Relaxed structures from a DFT study of one H2 molecule in hydrogenated amorphous silicon nitride (SiN:H) with 20% H (modelled as Si44N62H26)

They can include metastable forms, forms that only their symmetry keeps from distorting, and reference structures, such as a clean host or a free molecule. Many lattices were held, and may come from another functional. Learned potentials proposed many of the starting structures, and made any amorphous part.

A cell of the film with one added H2 (28 H, 62 N and 44 Si atoms), relaxed in r2SCAN+rVV10:
134
Lattice="11.3956 -0.1484 0.1518 -0.1483 11.091 -0.0746 0.1514 -0.0749 10.7624" pbc="T T T"
N 1.516 4.779 0.109
N 7.641 5.684 0.202
N 1.591 10.524 0.334
Si 8.613 2.456 0.373
N 5.595 4.019 0.446
N 9.826 1.248 0.539
Si 3.818 7.268 0.506
N 6.025 10.261 0.452
H 2.587 10.541 0.548
Si 11.02 2.444 0.72
N 9.76 3.692 0.89
Si 6.642 6.928 0.953
N 7.218 1.745 1.082
H 3.605 5.956 1.119
N 0.707 7.447 1.066
Si 7.544 9.751 1.107
Si 0.721 9.293 1.232
N 10.552 9.908 1.327
Si 8.802 5.032 1.433
N 3.279 3.09 1.456
H 3.502 8.337 1.481
Si 1.701 3.896 1.579
N 7.605 8.15 1.691
N 0.692 2.468 1.87
Si 5.964 4.482 2.146
N 9.626 6.307 2.237
N 5.766 6.202 2.285
Si -0.033 6.457 2.32
N 8.066 10.786 2.432
N 0.631 4.876 2.548
N 7.689 4.294 2.564
H 5.052 0.106 2.712
Si 7.198 1.158 2.73
Si 4.095 2.251 2.838
N 1.285 9.3 2.844
Si 9.763 10.383 2.804
N 5.399 1.048 2.914
Si 8.678 7.614 2.987
H 1.678 10.203 3.089
Si 0.948 1.597 3.278
N 2.702 1.363 3.429
N 5.007 3.686 3.405
N 9.777 8.829 3.565
N 11.195 0.188 3.717
H 5.164 8.336 3.735
Si 5.813 7.008 3.844
N 0.186 7.078 3.883
Si 0.031 8.742 3.903
N 7.897 2.047 4.085
Si 0.153 4.201 4.089
Si 8.191 3.816 4.161
N 7.515 7.209 4.208
H 2.955 0.82 4.253
N 0.482 2.599 4.59
N 9.838 4.377 4.76
Si 5.293 4.37 4.988
N 1.44 4.939 4.992
N 4.884 6.102 5.06
H 7.845 6.796 5.079
Si 1.02 6.535 5.245
N 6.999 4.411 5.286
Si 11.008 -0.165 5.413
N 9.305 0.056 5.448
N 0.253 9.499 5.43
N 2.352 7.536 5.549
Si 8.015 1.22 5.627
H 6.904 10.195 5.583
H 1.822 4.483 5.819
H 3.275 1.519 5.992
H 8.799 10.426 6.001
H 2.93 0.861 6.053
H 2.739 10.122 6.091
N 6.908 -0.02 6.164
Si 3.783 6.782 6.244
Si 1.765 9.038 6.236
Si 0.557 2.462 6.296
H 5.09 2.507 6.347
N 4.644 3.432 6.315
Si 10.152 4.945 6.442
N 0.204 0.799 6.658
N 11.208 6.358 6.662
N 7.793 2.461 6.9
H 1.896 2.732 6.862
H 4.368 0.043 6.962
Si 7.346 4.155 6.966
N 10.967 3.564 7.126
H 9.673 9.149 7.103
N 8.694 5.185 7.288
N 4.188 8.06 7.347
N 3.475 5.483 7.371
H 5.171 8.25 7.561
N 4.9 0.411 7.746
N 9.272 9.866 7.711
Si 6.312 10.874 7.738
H 8.541 6.042 7.816
Si 4.488 4.194 7.891
N 1.532 8.508 7.887
H 2.404 1.206 8.001
H 11.419 3.892 7.986
Si 0.136 7.422 7.959
Si 10.552 0.084 8.117
H 10.219 2.311 8.162
H 3.069 5.912 8.208
H 1.462 4.256 8.335
N 6.203 4.469 8.339
H 10.383 8.088 8.403
N 9.72 1.473 8.5
Si 8.132 1.97 8.514
N 6.563 9.297 8.513
N 2.503 0.508 8.732
Si 3.089 8.381 8.679
H 8.441 7.641 8.914
Si 8.26 9.11 8.889
N 7.129 0.749 9.088
Si 4.073 0.225 9.211
N 0.284 6.331 9.246
N 3.664 3.481 9.287
Si 1.936 3.614 9.543
N 11.182 10.627 9.457
H 10.814 5.695 9.634
N 3.999 9.614 9.569
N 8.095 3.158 9.728
Si 1.333 0.474 9.922
N 2.86 7.173 9.914
N 0.98 2.234 10.047
Si 6.933 4.386 9.988
Si 5.589 9.104 9.978
N 8.643 9.806 10.405
N 4.798 1.247 10.456
Si 1.414 6.41 10.5
N 5.593 7.506 10.647
Si 6.435 0.746 10.705
Si 10.074 10.625 10.747
Si 4.407 2.933 10.774

A cell of the film with one added H2 (28 H, 62 N and 44 Si atoms), relaxed in r2SCAN+rVV10:
134
Lattice="11.3956 -0.1484 0.1518 -0.1483 11.091 -0.0746 0.1514 -0.0749 10.7624" pbc="T T T"
Si 4.263 2.924 0.07
N 1.527 4.696 0.16
N 7.652 5.596 0.246
Si 8.621 2.367 0.417
N 1.596 10.435 0.376
N 5.608 3.929 0.501
Si 3.862 7.14 0.492
N 6.026 10.182 0.491
N 9.833 1.16 0.589
H 2.6 10.424 0.553
Si 11.028 2.353 0.778
N 9.764 3.6 0.948
H 3.709 5.783 1.002
Si 6.656 6.85 0.984
N 7.222 1.659 1.121
N 0.713 7.36 1.11
Si 7.546 9.676 1.145
Si 0.726 9.207 1.277
N 10.556 9.822 1.369
N 3.286 2.999 1.521
Si 8.807 4.946 1.482
H 3.533 8.168 1.505
Si 1.703 3.807 1.632
N 7.614 8.073 1.724
N 0.714 2.366 1.919
Si 5.971 4.411 2.195
N 5.768 6.133 2.317
N 9.629 6.226 2.28
Si -0.032 6.371 2.364
N 8.069 10.706 2.474
N 7.692 4.223 2.618
N 0.609 4.779 2.589
H 5.046 0.039 2.786
Si 7.201 1.081 2.773
Si 9.768 10.303 2.847
Si 4.102 2.189 2.92
N 1.295 9.208 2.89
N 5.402 0.981 2.968
Si 8.681 7.535 3.025
H 2.798 6.856 3.091
H 1.687 10.11 3.144
H 3.039 6.154 3.15
Si 0.95 1.523 3.347
N 5.014 3.627 3.461
N 2.71 1.35 3.594
N 9.78 8.747 3.604
N 11.21 0.095 3.763
H 5.161 8.263 3.772
Si 5.813 6.936 3.883
N 0.188 6.991 3.928
Si 0.032 8.655 3.947
N 7.902 1.974 4.127
Si 0.137 4.126 4.138
Si 8.192 3.743 4.215
N 7.515 7.135 4.244
H 2.94 0.892 4.48
N 0.427 2.52 4.634
N 9.834 4.309 4.82
Si 5.298 4.303 5.049
N 1.437 4.856 5.033
N 4.898 6.036 5.118
H 7.843 6.722 5.116
N 7.005 4.338 5.343
Si 1.022 6.455 5.297
Si 10.854 10.836 5.381
N 9.301 -0.029 5.48
N 0.241 9.408 5.476
N 2.348 7.466 5.612
H 6.893 10.122 5.615
Si 8.018 1.143 5.665
H 1.827 4.395 5.853
H 8.79 10.336 6.024
H 2.697 10.102 6.121
N 6.902 -0.091 6.193
Si 0.569 2.364 6.33
Si 3.788 6.715 6.297
Si 1.76 8.976 6.282
H 4.989 2.406 6.369
N 4.629 3.366 6.361
Si 10.165 4.855 6.503
N 0.202 0.706 6.7
N 11.213 6.276 6.713
H 1.968 2.556 6.8
N 7.804 2.379 6.941
H 4.321 -0.026 6.985
Si 7.354 4.07 7.018
H 9.677 9.061 7.144
N 11.003 3.474 7.179
N 8.711 5.085 7.357
N 3.495 5.423 7.437
N 4.183 8.008 7.384
H 5.165 8.198 7.602
N 9.274 9.781 7.746
N 4.87 0.352 7.757
Si 6.288 10.812 7.759
Si 4.493 4.116 7.942
H 8.559 5.941 7.886
N 1.524 8.45 7.935
H 2.382 1.095 8.017
H 11.44 3.799 8.047
Si 0.14 7.345 8.008
Si 10.553 -0.006 8.159
H 10.228 2.219 8.224
H 3.112 5.861 8.28
H 1.489 4.149 8.37
N 6.211 4.382 8.39
N 9.72 1.382 8.549
H 10.375 7.994 8.464
N 6.554 9.239 8.537
Si 8.134 1.886 8.555
Si 3.084 8.32 8.718
N 2.496 0.425 8.772
Si 8.25 9.041 8.919
H 8.417 7.57 8.95
N 7.105 0.681 9.116
Si 4.069 0.158 9.242
N 3.675 3.403 9.344
N 0.295 6.244 9.289
N 11.183 10.542 9.5
Si 1.947 3.527 9.595
N 4.002 9.547 9.607
H 10.816 5.631 9.689
N 8.106 3.072 9.774
N 2.864 7.094 9.935
Si 1.333 0.388 9.967
Si 6.942 4.297 10.037
Si 5.595 9.034 10.008
N 0.985 2.15 10.1
N 8.64 9.734 10.439
N 4.796 1.167 10.496
Si 1.424 6.327 10.542
N 5.627 7.427 10.65
Si 6.432 0.666 10.744
Si 10.077 10.539 10.789

A cell of the film with one added H2 (28 H, 62 N and 44 Si atoms), relaxed in r2SCAN+rVV10:
134
Lattice="11.4759 -0.229 0.0506 -0.2291 11.1888 0.0693 0.0506 0.0698 11.2441" pbc="T T T"
N 0.894 3.973 0.116
Si 1.27 8.44 0.08
H 4.694 4.926 0.2
N 10.543 1.555 0.311
H 2.915 1.764 0.277
Si 6.817 8.448 0.338
N 8.276 9.406 0.339
H 5.285 4.521 0.419
N 1.109 6.793 0.516
N 5.551 9.636 0.544
H 0.174 9.273 0.617
H 8.769 3.969 0.708
N 2.812 8.966 0.705
N 9.771 4.132 0.831
N 2.581 1.916 1.226
H 6.11 6.581 1.44
Si 1.49 3.232 1.545
H 5.023 1.112 1.675
N 6.619 7.427 1.68
Si 10.389 1.197 1.952
Si 8.786 9.701 2.031
Si 1.238 6.272 2.143
N 4.643 0.347 2.241
Si 5.486 10.125 2.254
N 1.971 4.692 2.364
Si 9.879 4.869 2.391
Si 2.832 8.987 2.444
N 10.265 10.641 2.364
Si 2.929 0.761 2.476
H 9.069 1.593 2.502
N 0.2 2.393 2.507
N 8.271 5.553 2.708
N 11.07 6.124 2.722
N 9.062 8.184 2.767
N 1.811 10.42 2.789
H 4.852 6.303 2.916
Si 7.718 7.152 2.922
N 7.194 10.194 2.871
H 2.731 4.655 3.041
N 2.202 7.446 2.979
N 4.489 8.961 3.089
Si 0.142 10.422 3.449
Si 10.313 7.397 3.657
N 2.458 1.821 3.792
Si 5.137 7.455 3.801
Si 0.781 2.033 4.046
N 9.74 3.987 3.96
H 4.713 0.779 4.245
Si 8.532 5.151 4.341
N 6.778 7.342 4.418
N 11.179 8.717 4.358
H 7.302 1.685 4.522
N 0.366 0.448 4.642
Si 2.534 7.232 4.637
Si 7.422 10.606 4.598
N 6.834 0.85 4.867
N 9.49 6.522 4.898
N 9.216 -0.065 4.983
H 9.722 10.431 5.058
N 4.376 0.776 5.21
H 5.423 4.838 5.211
H 7.407 4.776 5.168
N 4.159 7.08 5.154
N 0.465 3.249 5.255
N 1.748 5.867 5.321
Si 3.053 1.731 5.384
N 2.067 8.72 5.359
Si 10.281 3.575 5.53
N 3.28 3.393 5.795
Si 1.772 4.22 5.831
Si 0.458 8.809 5.887
H 2.755 9.073 6.017
N 6.998 9.547 5.954
N 8.914 2.643 6.095
Si 7.094 7.834 6.118
Si 5.725 1.114 6.153
Si 4.82 4.014 6.274
Si 0.575 0.388 6.371
Si 9.208 0.978 6.351
Si 9.908 6.416 6.54
N 2.043 1.173 6.643
N 5.981 2.774 6.629
Si 4.329 6.797 6.834
N -0.038 7.405 6.78
N 10.321 4.738 6.886
Si 1.377 6.46 6.91
Si 7.62 3.291 7.109
H 7.504 4.755 7.135
N 8.442 7.159 7.065
N 0.337 9.986 7.083
N 10.713 0.895 7.179
N 5.786 7.558 7.341
N 5.498 -0.004 7.506
N 7.963 0.615 7.453
N 1.432 4.743 7.539
N 4.317 5.16 7.483
N 2.787 7.308 7.499
Si 6.803 10.381 7.481
H 2.263 1.474 7.588
H 8.217 7.163 8.06
Si 11.19 4.297 8.374
Si 2.981 4.796 8.552
H 4.356 1.966 8.689
N 7.963 2.908 8.759
Si 0.221 9.733 8.814
Si 10.785 1.065 8.886
N 7.177 9.455 8.899
Si 5.041 0.708 9.031
Si 5.966 8.148 8.968
Si 7.912 1.245 9.076
H 3.112 3.454 9.132
N 10.892 2.786 9.23
Si 2.812 7.644 9.161
N 0.598 0.208 9.308
N 10.126 8.96 9.39
H 7.668 3.586 9.453
H 10.078 7.947 9.537
N 9.299 0.359 9.624
N 11.239 5.425 9.58
N 4.325 8.396 9.588
N 1.44 8.675 9.587
N 2.615 5.969 9.755
H 2.772 11.105 9.822
Si 8.724 9.837 9.893
N 6.493 0.929 9.963
N 3.739 11.063 10.153
H 0.774 0.302 10.312
N 6.773 7.368 10.269
Si 1.076 5.63 10.58
H 6.394 6.482 10.595
H 6.536 0.25 10.729
Si 4.122 9.557 10.903
H 9.946 1.057 10.988
Si 10.859 3.233 10.972

A cell of the film with one added H2 (28 H, 62 N and 44 Si atoms), relaxed in r2SCAN+rVV10:
134
Lattice="11.4759 -0.229 0.0506 -0.2291 11.1888 0.0693 0.0506 0.0698 11.2441" pbc="T T T"
N 0.897 3.977 0.113
Si 1.275 8.445 0.076
N 10.547 1.559 0.306
H 2.907 1.76 0.268
Si 6.822 8.453 0.332
N 8.282 9.409 0.335
N 1.111 6.798 0.512
N 5.555 9.64 0.539
H 5.623 3.983 0.586
H 0.179 9.278 0.612
H 8.77 3.972 0.702
N 2.817 8.969 0.701
N 9.773 4.135 0.827
H 6.138 4.215 1.076
N 2.586 1.919 1.22
H 6.087 6.605 1.446
Si 1.496 3.236 1.54
H 5.031 1.119 1.675
N 6.626 7.434 1.676
Si 10.393 1.201 1.948
Si 8.791 9.704 2.027
Si 1.243 6.275 2.138
N 4.65 0.352 2.237
Si 5.491 10.129 2.25
N 1.979 4.696 2.357
Si 9.883 4.87 2.387
Si 2.838 8.991 2.439
N 10.27 10.645 2.36
Si 2.935 0.765 2.471
H 9.074 1.597 2.498
N 0.205 2.397 2.502
N 8.274 5.555 2.706
N 11.074 6.125 2.718
N 9.067 8.185 2.761
N 1.817 10.424 2.784
H 4.859 6.308 2.913
Si 7.722 7.154 2.917
N 7.2 10.199 2.867
H 2.736 4.659 3.036
N 2.206 7.451 2.974
N 4.494 8.965 3.084
Si 0.148 10.425 3.444
Si 10.319 7.4 3.652
N 2.464 1.825 3.787
Si 5.141 7.46 3.8
Si 0.786 2.036 4.042
N 9.743 3.989 3.957
H 4.721 0.786 4.24
Si 8.537 5.154 4.338
N 6.783 7.346 4.414
N 11.184 8.721 4.353
H 7.308 1.69 4.518
N 0.372 0.452 4.637
Si 2.538 7.236 4.633
Si 7.428 10.61 4.593
N 6.84 0.854 4.864
N 9.495 6.526 4.893
N 9.221 -0.06 4.979
H 9.729 10.436 5.053
N 4.383 0.781 5.205
H 5.428 4.843 5.209
H 7.412 4.781 5.168
N 4.163 7.084 5.15
N 0.47 3.252 5.251
N 1.753 5.871 5.317
Si 3.059 1.736 5.378
N 2.071 8.724 5.354
Si 10.286 3.579 5.526
N 3.286 3.397 5.791
Si 1.777 4.224 5.827
Si 0.463 8.813 5.883
N 7.003 9.55 5.95
H 2.759 9.076 6.013
Si 5.731 1.118 6.149
N 8.919 2.647 6.093
Si 7.099 7.838 6.114
Si 9.213 0.982 6.348
Si 4.825 4.018 6.27
Si 0.58 0.392 6.367
Si 9.914 6.42 6.536
N 2.049 1.177 6.638
N 5.986 2.778 6.625
Si 4.333 6.8 6.83
N -0.033 7.409 6.776
N 10.326 4.742 6.882
Si 1.382 6.463 6.906
Si 7.625 3.295 7.108
H 7.51 4.759 7.134
N 8.448 7.164 7.061
N 0.341 9.99 7.078
N 10.718 0.898 7.175
N 5.791 7.56 7.337
N 7.968 0.618 7.45
N 5.503 -0.001 7.5
N 1.437 4.746 7.535
N 4.321 5.163 7.48
N 2.792 7.312 7.495
Si 6.808 10.384 7.477
H 2.27 1.478 7.583
H 8.225 7.171 8.056
Si 11.194 4.301 8.371
Si 2.986 4.8 8.549
H 4.36 1.968 8.683
N 7.969 2.911 8.758
Si 0.226 9.737 8.809
Si 10.79 1.069 8.882
N 7.182 9.457 8.894
Si 5.045 0.71 9.025
Si 5.97 8.15 8.964
Si 7.917 1.248 9.073
H 3.117 3.457 9.128
N 10.895 2.789 9.226
Si 2.817 7.647 9.157
N 0.603 0.212 9.304
N 10.132 8.963 9.386
H 7.676 3.588 9.455
H 10.084 7.95 9.534
N 9.304 0.362 9.62
N 11.243 5.428 9.577
N 4.33 8.399 9.584
N 1.445 8.679 9.583
N 2.619 5.973 9.75
H 2.776 11.105 9.814
Si 8.73 9.841 9.889
N 6.497 0.93 9.957
N 3.742 11.066 10.147
H 0.778 0.304 10.309
N 6.779 7.371 10.265
Si 1.081 5.634 10.576
H 6.412 6.479 10.591
H 6.538 0.256 10.728
Si 4.126 9.561 10.898
H 9.951 1.061 10.984
Si 10.862 3.238 10.968

A cell of the film with one added H2 (28 H, 62 N and 44 Si atoms), relaxed in r2SCAN+rVV10:
134
Lattice="11.4759 -0.229 0.0506 -0.2291 11.1888 0.0693 0.0506 0.0698 11.2441" pbc="T T T"
N 0.88 3.973 0.123
Si 1.262 8.44 0.085
N 10.528 1.555 0.317
H 2.901 1.761 0.278
Si 6.812 8.447 0.342
N 8.272 9.403 0.344
N 1.097 6.794 0.522
N 5.544 9.632 0.548
H 0.168 9.276 0.621
H 8.753 3.961 0.717
N 2.806 8.962 0.711
N 9.755 4.132 0.835
N 2.573 1.915 1.228
Si 1.482 3.232 1.549
H 6.079 6.596 1.457
H 5.008 1.097 1.656
N 6.615 7.428 1.685
Si 10.379 1.196 1.958
Si 8.779 9.698 2.036
Si 1.23 6.27 2.148
N 4.633 0.342 2.239
Si 5.479 10.121 2.259
N 1.963 4.69 2.37
Si 9.87 4.866 2.396
Si 2.825 8.985 2.449
N 10.258 10.639 2.369
Si 2.92 0.758 2.478
H 9.062 1.591 2.515
N 0.192 2.392 2.51
N 8.262 5.55 2.716
N 11.061 6.121 2.727
H 6.125 3.588 2.767
N 9.055 8.181 2.772
N 1.803 10.418 2.793
H 5.554 3.136 2.936
H 4.845 6.304 2.921
Si 7.711 7.149 2.929
N 7.188 10.192 2.876
H 2.73 4.655 3.038
N 2.194 7.445 2.984
N 4.482 8.958 3.096
Si 0.134 10.421 3.454
Si 10.307 7.395 3.662
N 2.452 1.82 3.793
Si 5.128 7.454 3.811
Si 0.774 2.032 4.049
N 9.732 3.985 3.965
H 4.707 0.775 4.247
Si 8.527 5.149 4.349
N 6.77 7.339 4.424
N 11.171 8.716 4.363
H 7.242 1.676 4.478
N 0.36 0.448 4.645
Si 2.526 7.23 4.643
Si 7.418 10.597 4.604
N 6.83 0.837 4.878
N 9.483 6.521 4.904
N 9.212 -0.077 4.99
H 9.717 10.417 5.07
N 4.37 0.78 5.212
H 5.423 4.849 5.234
H 7.399 4.773 5.173
N 4.151 7.077 5.161
N 0.459 3.247 5.259
N 1.739 5.867 5.327
Si 3.046 1.734 5.385
N 2.06 8.719 5.364
Si 10.274 3.571 5.534
N 3.276 3.395 5.795
Si 1.765 4.22 5.835
Si 0.452 8.808 5.892
H 2.748 9.071 6.023
N 6.991 9.54 5.961
N 8.908 2.639 6.098
Si 7.086 7.828 6.126
Si 5.718 1.109 6.158
Si 4.814 4.014 6.283
Si 0.569 0.388 6.375
Si 9.199 0.973 6.352
Si 9.902 6.413 6.546
N 2.037 1.175 6.645
N 5.974 2.77 6.632
Si 4.32 6.792 6.841
N -0.046 7.404 6.787
N 10.313 4.735 6.89
Si 1.369 6.457 6.917
Si 7.613 3.286 7.111
H 7.497 4.75 7.138
N 8.434 7.153 7.072
N 0.331 9.986 7.087
N 10.704 0.892 7.183
N 5.778 7.551 7.348
N 5.49 -0.01 7.508
N 7.955 0.609 7.457
N 1.424 4.74 7.544
N 4.306 5.155 7.494
N 2.779 7.306 7.505
Si 6.795 10.375 7.487
H 2.256 1.478 7.59
H 8.209 7.154 8.067
Si 11.181 4.294 8.379
Si 2.97 4.793 8.561
H 4.345 1.959 8.69
N 7.957 2.904 8.761
Si 0.215 9.732 8.818
Si 10.776 1.064 8.889
N 7.169 9.45 8.905
Si 5.032 0.703 9.033
Si 5.958 8.141 8.974
Si 7.905 1.241 9.079
H 3.099 3.449 9.14
N 10.881 2.783 9.236
Si 2.804 7.64 9.167
N 0.59 0.208 9.313
N 10.12 8.958 9.393
H 7.662 3.58 9.457
H 10.072 7.944 9.538
N 9.292 0.355 9.628
N 11.229 5.423 9.585
N 4.319 8.39 9.595
N 1.434 8.674 9.592
N 2.604 5.967 9.761
H 2.764 11.098 9.826
Si 8.718 9.834 9.897
N 6.484 0.925 9.964
N 3.731 11.058 10.157
H 0.766 0.301 10.317
N 6.773 7.365 10.273
Si 1.065 5.629 10.586
H 6.413 6.47 10.601
H 6.527 0.249 10.733
Si 4.115 9.553 10.908
H 9.935 1.055 10.993
Si 10.846 3.233 10.977

A cell of the film with one added H2 (28 H, 62 N and 44 Si atoms), relaxed in r2SCAN+rVV10:
134
Lattice="11.4759 -0.229 0.0506 -0.2291 11.1888 0.0693 0.0506 0.0698 11.2441" pbc="T T T"
N 0.886 3.961 0.133
Si 1.261 8.43 0.096
N 10.535 1.545 0.326
H 2.899 1.749 0.291
Si 6.808 8.44 0.353
N 8.269 9.396 0.355
N 1.098 6.783 0.532
H 5.552 4.137 0.644
H 0.166 9.264 0.632
N 5.541 9.626 0.559
H 8.76 3.954 0.722
N 2.803 8.955 0.721
N 9.761 4.12 0.848
H 6.162 4.25 1.063
N 2.577 1.908 1.243
H 6.08 6.587 1.464
Si 1.483 3.222 1.562
H 5.016 1.101 1.692
N 6.613 7.42 1.696
Si 10.38 1.187 1.967
Si 8.777 9.69 2.048
Si 1.229 6.261 2.159
N 4.635 0.337 2.258
Si 5.477 10.114 2.27
N 1.962 4.681 2.382
Si 9.87 4.857 2.408
N 10.257 10.631 2.38
Si 2.922 0.751 2.493
H 9.061 1.583 2.517
N 0.193 2.382 2.522
Si 2.824 8.976 2.459
N 8.261 5.541 2.725
N 11.06 6.112 2.739
N 9.054 8.172 2.782
N 1.803 10.41 2.805
H 4.846 6.293 2.933
Si 7.709 7.141 2.938
N 7.186 10.185 2.887
N 2.192 7.436 2.994
H 2.728 4.647 3.052
N 4.48 8.95 3.105
Si 0.134 10.411 3.464
Si 10.305 7.386 3.673
N 2.45 1.81 3.809
Si 5.127 7.446 3.819
N 9.73 3.975 3.977
Si 0.773 2.022 4.062
H 4.706 0.772 4.261
Si 8.523 5.14 4.358
N 6.769 7.331 4.434
N 11.169 8.707 4.373
H 7.289 1.675 4.534
Si 7.413 10.595 4.614
N 0.358 0.438 4.657
Si 2.525 7.221 4.652
N 6.826 0.839 4.884
N 9.481 6.511 4.913
N 9.207 -0.076 5
H 9.714 10.42 5.073
N 4.368 0.766 5.226
H 5.414 4.828 5.227
H 7.396 4.764 5.183
N 4.15 7.069 5.17
N 0.456 3.237 5.272
N 1.739 5.857 5.337
Si 3.045 1.721 5.4
N 2.057 8.709 5.375
Si 10.272 3.564 5.546
N 3.271 3.382 5.812
Si 1.763 4.21 5.846
Si 0.449 8.799 5.903
H 2.746 9.062 6.032
N 6.988 9.536 5.97
N 8.906 2.633 6.112
Si 7.084 7.823 6.134
Si 5.717 1.104 6.169
Si 4.811 4.004 6.29
Si 0.566 0.377 6.387
Si 9.199 0.967 6.367
N 5.973 2.764 6.645
Si 9.899 6.405 6.556
N 2.035 1.162 6.659
Si 4.319 6.786 6.85
N -0.047 7.395 6.796
N 10.312 4.728 6.902
Si 1.368 6.449 6.925
Si 7.611 3.281 7.126
N 8.433 7.149 7.081
N 0.328 9.975 7.098
N 10.704 0.883 7.196
H 7.496 4.745 7.151
N 5.777 7.546 7.357
N 5.489 -0.014 7.522
N 7.954 0.603 7.47
N 4.307 5.149 7.499
N 2.778 7.297 7.515
Si 6.794 10.37 7.498
H 2.253 1.465 7.604
N 1.423 4.733 7.554
H 8.21 7.156 8.076
Si 11.181 4.285 8.39
Si 2.972 4.786 8.567
H 4.349 1.957 8.704
N 7.955 2.898 8.776
Si 0.212 9.722 8.829
Si 10.776 1.054 8.902
N 7.168 9.443 8.915
Si 5.032 0.698 9.047
Si 5.956 8.136 8.984
Si 7.904 1.234 9.092
H 3.102 3.443 9.146
N 10.883 2.774 9.245
Si 2.803 7.633 9.177
N 0.589 0.197 9.325
N 10.118 8.949 9.406
H 7.652 3.571 9.472
N 9.29 0.348 9.64
N 11.23 5.411 9.599
H 10.069 7.936 9.553
N 4.315 8.387 9.603
N 1.431 8.664 9.603
N 2.606 5.958 9.77
H 2.763 11.094 9.835
Si 8.716 9.827 9.909
N 6.484 0.917 9.979
N 3.729 11.054 10.169
H 0.764 0.29 10.329
N 6.764 7.358 10.285
Si 1.069 5.618 10.597
H 6.398 6.466 10.612
H 6.527 0.242 10.748
Si 4.112 9.547 10.918
H 9.937 1.048 11.003
Si 10.85 3.224 10.987

A cell of the film with one added H2 (28 H, 62 N and 44 Si atoms), relaxed in r2SCAN+rVV10:
134
Lattice="11.4759 -0.229 0.0506 -0.2291 11.1888 0.0693 0.0506 0.0698 11.2441" pbc="T T T"
N 0.914 4.003 0.118
Si 1.279 8.47 0.082
N 10.582 1.567 0.308
H 2.926 1.794 0.281
H 9.487 7.159 0.305
Si 6.824 8.493 0.338
N 8.282 9.456 0.342
N 1.128 6.822 0.519
N 5.556 9.676 0.546
H 0.18 9.297 0.622
N 2.82 9.002 0.706
H 8.794 3.891 0.765
N 9.787 4.12 0.852
N 2.596 1.949 1.232
H 6.103 6.635 1.449
Si 1.507 3.265 1.551
H 5.035 1.149 1.684
N 6.635 7.468 1.68
Si 10.409 1.226 1.95
Si 8.794 9.74 2.037
Si 1.251 6.304 2.146
N 4.655 0.383 2.248
Si 5.495 10.161 2.257
N 1.982 4.724 2.372
Si 9.892 4.897 2.396
Si 2.843 9.021 2.444
N 10.277 10.673 2.371
Si 2.941 0.795 2.482
H 9.083 1.625 2.484
N 0.215 2.424 2.51
N 8.285 5.586 2.71
N 11.081 6.155 2.721
N 9.073 8.221 2.77
N 1.823 10.454 2.793
H 4.867 6.339 2.916
Si 7.731 7.185 2.922
N 7.204 10.232 2.875
H 2.741 4.688 3.049
N 2.212 7.481 2.98
N 4.5 8.995 3.09
Si 0.154 10.455 3.453
Si 10.325 7.43 3.658
N 2.47 1.854 3.797
Si 5.148 7.491 3.804
N 9.751 4.02 3.965
Si 0.793 2.066 4.051
H 4.726 0.818 4.248
Si 8.544 5.186 4.343
N 6.79 7.378 4.419
N 11.19 8.749 4.36
H 7.316 1.725 4.527
N 0.378 0.482 4.645
Si 2.545 7.267 4.638
Si 7.433 10.644 4.6
N 6.846 0.889 4.869
N 9.503 6.556 4.899
N 9.226 -0.026 4.984
H 9.734 10.471 5.057
N 4.389 0.812 5.213
H 7.417 4.811 5.169
H 5.434 4.873 5.208
N 4.17 7.114 5.154
N 0.476 3.283 5.259
N 1.758 5.903 5.323
Si 3.066 1.767 5.388
N 2.078 8.755 5.36
Si 10.293 3.611 5.534
N 3.292 3.429 5.797
Si 1.784 4.256 5.833
Si 0.47 8.844 5.889
H 2.766 9.108 6.018
N 7.008 9.585 5.956
N 8.926 2.68 6.099
Si 7.104 7.872 6.119
Si 5.738 1.153 6.155
Si 4.832 4.051 6.273
Si 0.588 0.422 6.373
Si 9.22 1.014 6.353
Si 9.92 6.451 6.543
N 2.055 1.209 6.646
N 5.993 2.813 6.631
Si 4.339 6.834 6.835
N -0.027 7.441 6.784
N 10.333 4.774 6.891
Si 1.388 6.494 6.912
Si 7.632 3.33 7.111
H 7.517 4.794 7.135
N 8.453 7.197 7.066
N 0.351 10.021 7.084
N 10.724 0.929 7.18
N 5.795 7.597 7.342
N 5.509 0.035 7.508
N 7.974 0.653 7.455
N 1.445 4.778 7.54
N 4.33 5.197 7.482
N 2.797 7.343 7.5
Si 6.813 10.42 7.483
H 2.275 1.509 7.592
H 8.23 7.207 8.061
Si 11.204 4.331 8.379
Si 2.997 4.832 8.552
H 4.37 2.006 8.69
N 7.975 2.949 8.761
Si 0.232 9.77 8.814
Si 10.798 1.101 8.886
N 7.186 9.495 8.9
Si 5.052 0.748 9.033
Si 5.971 8.19 8.968
Si 7.924 1.285 9.078
H 3.127 3.49 9.13
N 10.905 2.82 9.234
Si 2.821 7.68 9.161
N 0.612 0.245 9.307
N 10.132 9.007 9.381
H 7.679 3.624 9.457
H 10.082 7.996 9.531
N 9.31 0.4 9.626
N 11.26 5.457 9.585
N 4.33 8.441 9.585
N 1.446 8.707 9.589
N 2.633 6.004 9.755
H 2.782 11.147 9.822
Si 8.733 9.88 9.893
N 6.504 0.969 9.964
N 3.748 11.105 10.156
H 0.789 0.341 10.311
N 6.777 7.414 10.269
Si 1.1 5.659 10.583
H 6.415 6.52 10.594
H 6.548 0.293 10.733
Si 4.128 9.598 10.904
H 9.978 1.073 10.987
Si 10.883 3.25 10.979
H 9.684 6.598 11.175
